Relaxed structures from a DFT study of Mo((CH3)3CN)2(NH2) adsorbed on Mo/N-terminated β-Mo2N(001)

They can include metastable forms and reference structures, such as a clean host or a free molecule. Learned potentials proposed many of the starting structures, and made any amorphous part.

A slab (C8H20Mo109N57), relaxed in rev-vdW-DF2 with the first 108 atoms held:
194
Lattice="12.7318 0 0 0 12.7318 0 0 0 27.5" pbc="T T F"
Mo 2.132 0 6
Mo 6.376 0 6
Mo 10.62 0 6
Mo 2.132 4.244 6
Mo 6.376 4.244 6
Mo 10.62 4.244 6
Mo 2.132 8.488 6
Mo 6.376 8.488 6
Mo 10.62 8.488 6
N 0.01 0 6.094
N 4.254 0 6.094
N 8.498 0 6.094
N 0.01 4.244 6.094
N 4.254 4.244 6.094
N 8.498 4.244 6.094
N 0.01 8.488 6.094
N 4.254 8.488 6.094
N 8.498 8.488 6.094
Mo 0.01 2.122 6.189
Mo 4.254 2.122 6.189
Mo 8.498 2.122 6.189
Mo 0.01 6.366 6.189
Mo 4.254 6.366 6.189
Mo 8.498 6.366 6.189
Mo 0.01 10.61 6.189
Mo 4.254 10.61 6.189
Mo 8.498 10.61 6.189
Mo 2.132 2.122 7.997
Mo 6.376 2.122 7.997
Mo 10.62 2.122 7.997
Mo 2.132 6.366 7.997
Mo 6.376 6.366 7.997
Mo 10.62 6.366 7.997
Mo 2.132 10.61 7.997
Mo 6.376 10.61 7.997
Mo 10.62 10.61 7.997
N 2.132 0 8.091
N 6.376 0 8.091
N 10.62 0 8.091
N 2.132 4.244 8.091
N 6.376 4.244 8.091
N 10.62 4.244 8.091
N 2.132 8.488 8.091
N 6.376 8.488 8.091
N 10.62 8.488 8.091
Mo 0.01 0 8.185
Mo 4.254 0 8.185
Mo 8.498 0 8.185
Mo 0.01 4.244 8.185
Mo 4.254 4.244 8.185
Mo 8.498 4.244 8.185
Mo 0.01 8.488 8.185
Mo 4.254 8.488 8.185
Mo 8.498 8.488 8.185
Mo 0.01 2.122 9.993
Mo 4.254 2.122 9.993
Mo 8.498 2.122 9.993
Mo 0.01 6.366 9.993
Mo 4.254 6.366 9.993
Mo 8.498 6.366 9.993
Mo 0.01 10.61 9.993
Mo 4.254 10.61 9.993
Mo 8.498 10.61 9.993
N 2.132 2.122 10.088
N 6.376 2.122 10.088
N 10.62 2.122 10.088
N 2.132 6.366 10.088
N 6.376 6.366 10.088
N 10.62 6.366 10.088
N 2.132 10.61 10.088
N 6.376 10.61 10.088
N 10.62 10.61 10.088
Mo 2.132 0 10.182
Mo 6.376 0 10.182
Mo 10.62 0 10.182
Mo 2.132 4.244 10.182
Mo 6.376 4.244 10.182
Mo 10.62 4.244 10.182
Mo 2.132 8.488 10.182
Mo 6.376 8.488 10.182
Mo 10.62 8.488 10.182
Mo 0.01 0 11.99
Mo 4.254 0 11.99
Mo 8.498 0 11.99
Mo 0.01 4.244 11.99
Mo 4.254 4.244 11.99
Mo 8.498 4.244 11.99
Mo 0.01 8.488 11.99
Mo 4.254 8.488 11.99
Mo 8.498 8.488 11.99
N 0.01 2.122 12.084
N 4.254 2.122 12.084
N 8.498 2.122 12.084
N 0.01 6.366 12.084
N 4.254 6.366 12.084
N 8.498 6.366 12.084
N 0.01 10.61 12.084
N 4.254 10.61 12.084
N 8.498 10.61 12.084
Mo 2.132 2.122 12.178
Mo 6.376 2.122 12.178
Mo 10.62 2.122 12.178
Mo 2.132 6.366 12.178
Mo 6.376 6.366 12.178
Mo 10.62 6.366 12.178
Mo 2.132 10.61 12.178
Mo 6.376 10.61 12.178
Mo 10.62 10.61 12.178
N 8.506 0.002 14.045
N 4.252 4.243 14.048
N 0.013 8.492 14.048
N 4.251 8.484 14.033
N 0.012 12.723 14.042
Mo 2.148 0.009 14.086
Mo 6.367 -0.001 14.089
N 0.007 4.243 14.057
Mo 2.127 4.239 14.143
N 8.492 4.245 14.057
Mo 10.62 4.241 14.142
Mo 2.156 8.475 14.112
Mo 6.347 8.497 14.139
N 8.494 8.492 14.059
N 4.255 12.73 14.05
Mo 6.378 4.24 14.158
Mo 10.62 8.493 14.161
Mo 4.302 10.616 14.241
Mo 12.682 10.606 14.237
Mo 10.626 12.725 14.159
Mo 0.025 2.116 14.261
Mo 4.244 2.124 14.257
Mo 8.495 2.123 14.258
Mo 0.028 6.371 14.262
Mo 4.25 6.365 14.258
Mo 8.48 6.367 14.262
Mo 8.519 10.606 14.252
Mo 2.127 2.125 15.961
Mo 6.359 2.115 15.966
Mo 10.611 2.132 15.964
Mo 4.248 4.255 16.032
Mo 2.118 6.357 15.964
Mo 6.382 6.363 15.964
Mo 10.611 6.351 15.968
Mo 6.328 10.616 16.007
Mo 10.588 10.604 15.955
Mo 8.537 12.726 16.041
Mo 0.031 4.243 16.052
Mo 8.508 4.25 16.054
Mo 8.524 8.47 16.06
Mo 12.71 8.485 16.05
Mo 4.296 8.577 16.145
Mo 2.132 10.601 16.097
Mo 12.704 12.726 16.055
N 6.426 0.008 16.183
N 2.091 0.068 16.195
N 2.111 8.411 16.222
Mo 4.28 12.65 16.199
N 10.611 0 16.336
N 2.141 4.242 16.322
N 10.633 4.241 16.3
N 6.38 4.253 16.309
N 6.425 8.474 16.267
N 10.617 8.481 16.335
H 5.659 2.315 18.056
N 2.088 10.572 18.128
Mo 3.973 10.7 18.068
H 12.333 11.875 18.108
H 12.322 9.495 18.218
N 4.468 12.546 18.236
N 4.452 8.646 18.331
H 6.883 1.031 18.539
H 5.393 8.356 18.61
H 0.946 0.151 18.824
H 3.314 2.175 18.759
C 6.022 1.631 18.867
H 3.777 8.096 18.874
C 0.282 12.021 18.981
C 0.165 9.506 19.17
C 1.091 10.732 19.193
C 4.85 0.736 19.306
H 0.742 8.573 19.259
C 3.65 1.63 19.66
H 6.352 2.294 19.681
H 12.348 12.237 19.832
H 2.806 1.032 20.032
H 12.155 9.544 19.984
H 6.188 12.05 20.275
H 3.922 2.37 20.43
C 5.309 12.661 20.534
C 1.794 10.795 20.559
H 2.424 11.693 20.63
H 2.425 9.904 20.71
H 4.509 11.99 20.884
H 5.58 0.594 21.368
H 1.058 10.832 21.376

A slab (C8H20Mo109N57), relaxed in rev-vdW-DF2 with the first 108 atoms held:
194
Lattice="12.7318 0 0 0 12.7318 0 0 0 27.5" pbc="T T F"
Mo 2.132 0 6
Mo 6.376 0 6
Mo 10.62 0 6
Mo 2.132 4.244 6
Mo 6.376 4.244 6
Mo 10.62 4.244 6
Mo 2.132 8.488 6
Mo 6.376 8.488 6
Mo 10.62 8.488 6
N 0.01 0 6.094
N 4.254 0 6.094
N 8.498 0 6.094
N 0.01 4.244 6.094
N 4.254 4.244 6.094
N 8.498 4.244 6.094
N 0.01 8.488 6.094
N 4.254 8.488 6.094
N 8.498 8.488 6.094
Mo 0.01 2.122 6.189
Mo 4.254 2.122 6.189
Mo 8.498 2.122 6.189
Mo 0.01 6.366 6.189
Mo 4.254 6.366 6.189
Mo 8.498 6.366 6.189
Mo 0.01 10.61 6.189
Mo 4.254 10.61 6.189
Mo 8.498 10.61 6.189
Mo 2.132 2.122 7.997
Mo 6.376 2.122 7.997
Mo 10.62 2.122 7.997
Mo 2.132 6.366 7.997
Mo 6.376 6.366 7.997
Mo 10.62 6.366 7.997
Mo 2.132 10.61 7.997
Mo 6.376 10.61 7.997
Mo 10.62 10.61 7.997
N 2.132 0 8.091
N 6.376 0 8.091
N 10.62 0 8.091
N 2.132 4.244 8.091
N 6.376 4.244 8.091
N 10.62 4.244 8.091
N 2.132 8.488 8.091
N 6.376 8.488 8.091
N 10.62 8.488 8.091
Mo 0.01 0 8.185
Mo 4.254 0 8.185
Mo 8.498 0 8.185
Mo 0.01 4.244 8.185
Mo 4.254 4.244 8.185
Mo 8.498 4.244 8.185
Mo 0.01 8.488 8.185
Mo 4.254 8.488 8.185
Mo 8.498 8.488 8.185
Mo 0.01 2.122 9.993
Mo 4.254 2.122 9.993
Mo 8.498 2.122 9.993
Mo 0.01 6.366 9.993
Mo 4.254 6.366 9.993
Mo 8.498 6.366 9.993
Mo 0.01 10.61 9.993
Mo 4.254 10.61 9.993
Mo 8.498 10.61 9.993
N 2.132 2.122 10.088
N 6.376 2.122 10.088
N 10.62 2.122 10.088
N 2.132 6.366 10.088
N 6.376 6.366 10.088
N 10.62 6.366 10.088
N 2.132 10.61 10.088
N 6.376 10.61 10.088
N 10.62 10.61 10.088
Mo 2.132 0 10.182
Mo 6.376 0 10.182
Mo 10.62 0 10.182
Mo 2.132 4.244 10.182
Mo 6.376 4.244 10.182
Mo 10.62 4.244 10.182
Mo 2.132 8.488 10.182
Mo 6.376 8.488 10.182
Mo 10.62 8.488 10.182
Mo 0.01 0 11.99
Mo 4.254 0 11.99
Mo 8.498 0 11.99
Mo 0.01 4.244 11.99
Mo 4.254 4.244 11.99
Mo 8.498 4.244 11.99
Mo 0.01 8.488 11.99
Mo 4.254 8.488 11.99
Mo 8.498 8.488 11.99
N 0.01 2.122 12.084
N 4.254 2.122 12.084
N 8.498 2.122 12.084
N 0.01 6.366 12.084
N 4.254 6.366 12.084
N 8.498 6.366 12.084
N 0.01 10.61 12.084
N 4.254 10.61 12.084
N 8.498 10.61 12.084
Mo 2.132 2.122 12.178
Mo 6.376 2.122 12.178
Mo 10.62 2.122 12.178
Mo 2.132 6.366 12.178
Mo 6.376 6.366 12.178
Mo 10.62 6.366 12.178
Mo 2.132 10.61 12.178
Mo 6.376 10.61 12.178
Mo 10.62 10.61 12.178
N 4.255 0 14.045
N 4.256 4.241 14.036
N 8.501 4.245 14.048
N 4.256 8.491 14.036
N 8.501 8.486 14.048
N 0.009 0 14.058
Mo 2.127 0 14.148
N 8.492 0 14.061
Mo 10.619 0 14.141
N 0.015 4.25 14.05
Mo 2.159 4.231 14.137
Mo 6.358 4.245 14.099
N 0.015 8.482 14.05
Mo 2.159 8.5 14.137
Mo 6.358 8.487 14.099
Mo 6.38 0 14.166
Mo 10.618 4.252 14.152
Mo 8.541 6.366 14.242
Mo 12.684 6.366 14.24
Mo 10.618 8.48 14.152
Mo 0.028 2.125 14.258
Mo 4.249 2.12 14.261
Mo 8.484 2.122 14.261
Mo 4.299 6.366 14.253
Mo 0.028 10.607 14.258
Mo 4.249 10.612 14.261
Mo 8.484 10.609 14.261
Mo 4.245 0 16.026
Mo 2.121 2.121 15.975
Mo 6.369 2.129 15.974
Mo 10.616 2.113 15.962
Mo 8.543 4.241 16.047
Mo 12.694 4.22 16.045
Mo 6.292 6.366 16.028
Mo 10.625 6.366 15.97
Mo 8.543 8.491 16.047
Mo 12.694 8.512 16.045
Mo 2.121 10.611 15.975
Mo 6.369 10.603 15.974
Mo 10.616 10.619 15.962
Mo 0.019 0 16.056
Mo 8.508 0 16.057
Mo 2.168 6.366 16.061
N 6.429 4.23 16.203
Mo 4.269 4.305 16.177
Mo 4.269 8.427 16.177
N 6.429 8.502 16.203
N 2.135 0 16.323
N 6.376 0 16.317
N 10.628 0 16.302
N 2.084 4.199 16.255
N 10.621 4.245 16.347
N 2.084 8.533 16.255
N 10.621 8.487 16.347
Mo 4.222 6.366 18.02
H 5.693 2.004 18.183
N 4.434 4.469 18.244
N 2.123 6.366 18.178
N 4.433 8.264 18.244
H 5.692 10.729 18.183
H 3.259 2.057 18.577
H 1.715 5.529 18.603
H 1.715 7.203 18.603
H 3.258 10.675 18.576
H 6.786 3.295 18.843
H 6.785 9.438 18.844
C 5.906 2.67 19.054
C 5.905 10.062 19.054
C 4.666 3.535 19.338
C 4.665 9.197 19.337
C 3.433 2.632 19.506
C 3.431 10.1 19.505
H 2.532 3.231 19.712
H 2.531 9.501 19.711
H 6.136 2.001 19.898
H 6.134 10.731 19.899
H 3.575 1.917 20.332
H 3.573 10.815 20.331
H 5.791 4.979 20.523
H 5.79 7.754 20.523
C 4.904 4.335 20.631
C 4.902 8.397 20.631
H 4.03 4.97 20.852
H 4.028 7.762 20.851
H 5.064 3.669 21.493
H 5.062 9.063 21.493

A slab (C8H20Mo109N57), relaxed in rev-vdW-DF2 with the first 108 atoms held:
194
Lattice="12.7318 0 0 0 12.7318 0 0 0 27.5" pbc="T T F"
Mo 2.132 0 6
Mo 6.376 0 6
Mo 10.62 0 6
Mo 2.132 4.244 6
Mo 6.376 4.244 6
Mo 10.62 4.244 6
Mo 2.132 8.488 6
Mo 6.376 8.488 6
Mo 10.62 8.488 6
N 0.01 0 6.094
N 4.254 0 6.094
N 8.498 0 6.094
N 0.01 4.244 6.094
N 4.254 4.244 6.094
N 8.498 4.244 6.094
N 0.01 8.488 6.094
N 4.254 8.488 6.094
N 8.498 8.488 6.094
Mo 0.01 2.122 6.189
Mo 4.254 2.122 6.189
Mo 8.498 2.122 6.189
Mo 0.01 6.366 6.189
Mo 4.254 6.366 6.189
Mo 8.498 6.366 6.189
Mo 0.01 10.61 6.189
Mo 4.254 10.61 6.189
Mo 8.498 10.61 6.189
Mo 2.132 2.122 7.997
Mo 6.376 2.122 7.997
Mo 10.62 2.122 7.997
Mo 2.132 6.366 7.997
Mo 6.376 6.366 7.997
Mo 10.62 6.366 7.997
Mo 2.132 10.61 7.997
Mo 6.376 10.61 7.997
Mo 10.62 10.61 7.997
N 2.132 0 8.091
N 6.376 0 8.091
N 10.62 0 8.091
N 2.132 4.244 8.091
N 6.376 4.244 8.091
N 10.62 4.244 8.091
N 2.132 8.488 8.091
N 6.376 8.488 8.091
N 10.62 8.488 8.091
Mo 0.01 0 8.185
Mo 4.254 0 8.185
Mo 8.498 0 8.185
Mo 0.01 4.244 8.185
Mo 4.254 4.244 8.185
Mo 8.498 4.244 8.185
Mo 0.01 8.488 8.185
Mo 4.254 8.488 8.185
Mo 8.498 8.488 8.185
Mo 0.01 2.122 9.993
Mo 4.254 2.122 9.993
Mo 8.498 2.122 9.993
Mo 0.01 6.366 9.993
Mo 4.254 6.366 9.993
Mo 8.498 6.366 9.993
Mo 0.01 10.61 9.993
Mo 4.254 10.61 9.993
Mo 8.498 10.61 9.993
N 2.132 2.122 10.088
N 6.376 2.122 10.088
N 10.62 2.122 10.088
N 2.132 6.366 10.088
N 6.376 6.366 10.088
N 10.62 6.366 10.088
N 2.132 10.61 10.088
N 6.376 10.61 10.088
N 10.62 10.61 10.088
Mo 2.132 0 10.182
Mo 6.376 0 10.182
Mo 10.62 0 10.182
Mo 2.132 4.244 10.182
Mo 6.376 4.244 10.182
Mo 10.62 4.244 10.182
Mo 2.132 8.488 10.182
Mo 6.376 8.488 10.182
Mo 10.62 8.488 10.182
Mo 0.01 0 11.99
Mo 4.254 0 11.99
Mo 8.498 0 11.99
Mo 0.01 4.244 11.99
Mo 4.254 4.244 11.99
Mo 8.498 4.244 11.99
Mo 0.01 8.488 11.99
Mo 4.254 8.488 11.99
Mo 8.498 8.488 11.99
N 0.01 2.122 12.084
N 4.254 2.122 12.084
N 8.498 2.122 12.084
N 0.01 6.366 12.084
N 4.254 6.366 12.084
N 8.498 6.366 12.084
N 0.01 10.61 12.084
N 4.254 10.61 12.084
N 8.498 10.61 12.084
Mo 2.132 2.122 12.178
Mo 6.376 2.122 12.178
Mo 10.62 2.122 12.178
Mo 2.132 6.366 12.178
Mo 6.376 6.366 12.178
Mo 10.62 6.366 12.178
Mo 2.132 10.61 12.178
Mo 6.376 10.61 12.178
Mo 10.62 10.61 12.178
N 0.013 0.005 14.049
N 0.013 4.236 14.041
N 8.506 4.247 14.045
N 4.252 8.489 14.047
N 4.251 12.729 14.033
Mo 6.347 0.011 14.137
N 8.494 0.005 14.058
N 4.255 4.244 14.05
Mo 6.365 4.244 14.092
Mo 2.148 4.252 14.082
N 0.007 8.488 14.057
Mo 2.127 8.486 14.143
N 8.492 8.49 14.057
Mo 10.62 8.485 14.143
Mo 2.158 12.718 14.116
Mo 10.619 0.006 14.161
Mo 4.301 2.129 14.242
Mo 12.683 2.119 14.238
Mo 10.628 4.239 14.159
Mo 6.378 8.484 14.157
Mo 8.519 2.118 14.252
Mo 0.024 6.36 14.261
Mo 4.246 6.369 14.257
Mo 8.496 6.368 14.258
Mo 0.03 10.615 14.262
Mo 4.249 10.61 14.259
Mo 8.48 10.612 14.262
Mo 6.325 2.127 16.009
Mo 10.588 2.115 15.955
Mo 8.535 4.237 16.041
Mo 2.127 6.369 15.959
Mo 6.359 6.361 15.967
Mo 10.611 6.377 15.965
Mo 4.248 8.498 16.032
Mo 2.118 10.601 15.966
Mo 6.382 10.608 15.964
Mo 10.612 10.596 15.967
Mo 4.29 0.089 16.145
Mo 2.134 2.118 16.097
Mo 12.701 4.239 16.055
Mo 0.03 8.487 16.052
Mo 8.509 8.497 16.054
Mo 8.525 12.713 16.06
Mo 12.711 12.729 16.05
Mo 4.287 4.165 16.199
N 2.091 4.312 16.189
N 6.429 4.252 16.188
N 2.11 12.656 16.227
N 10.608 4.244 16.336
N 2.14 8.486 16.322
N 6.38 8.498 16.309
N 10.633 8.486 16.301
N 6.422 12.718 16.264
N 10.618 12.726 16.336
H 5.658 6.571 18.047
N 2.095 2.092 18.126
Mo 3.981 2.218 18.069
H 12.341 3.396 18.106
H 12.331 1.018 18.239
N 4.47 4.067 18.237
N 4.447 0.162 18.33
H 6.887 5.286 18.52
H 5.388 12.597 18.608
H 0.961 4.412 18.801
H 3.325 6.435 18.761
C 6.029 5.886 18.854
H 3.77 12.348 18.873
C 0.297 3.553 18.973
C 0.176 1.041 19.189
C 1.104 2.265 19.194
H 0.752 0.109 19.286
C 4.859 4.992 19.302
C 3.663 5.89 19.661
H 6.365 6.551 19.665
H 12.369 3.782 19.825
H 12.17 1.09 20.005
H 2.819 5.295 20.038
H 6.204 3.58 20.269
H 3.94 6.629 20.428
C 5.326 4.19 20.531
C 1.817 2.338 20.554
H 2.452 3.233 20.61
H 2.444 1.445 20.708
H 4.531 3.519 20.89
H 1.088 2.388 21.378
H 5.601 4.859 21.361
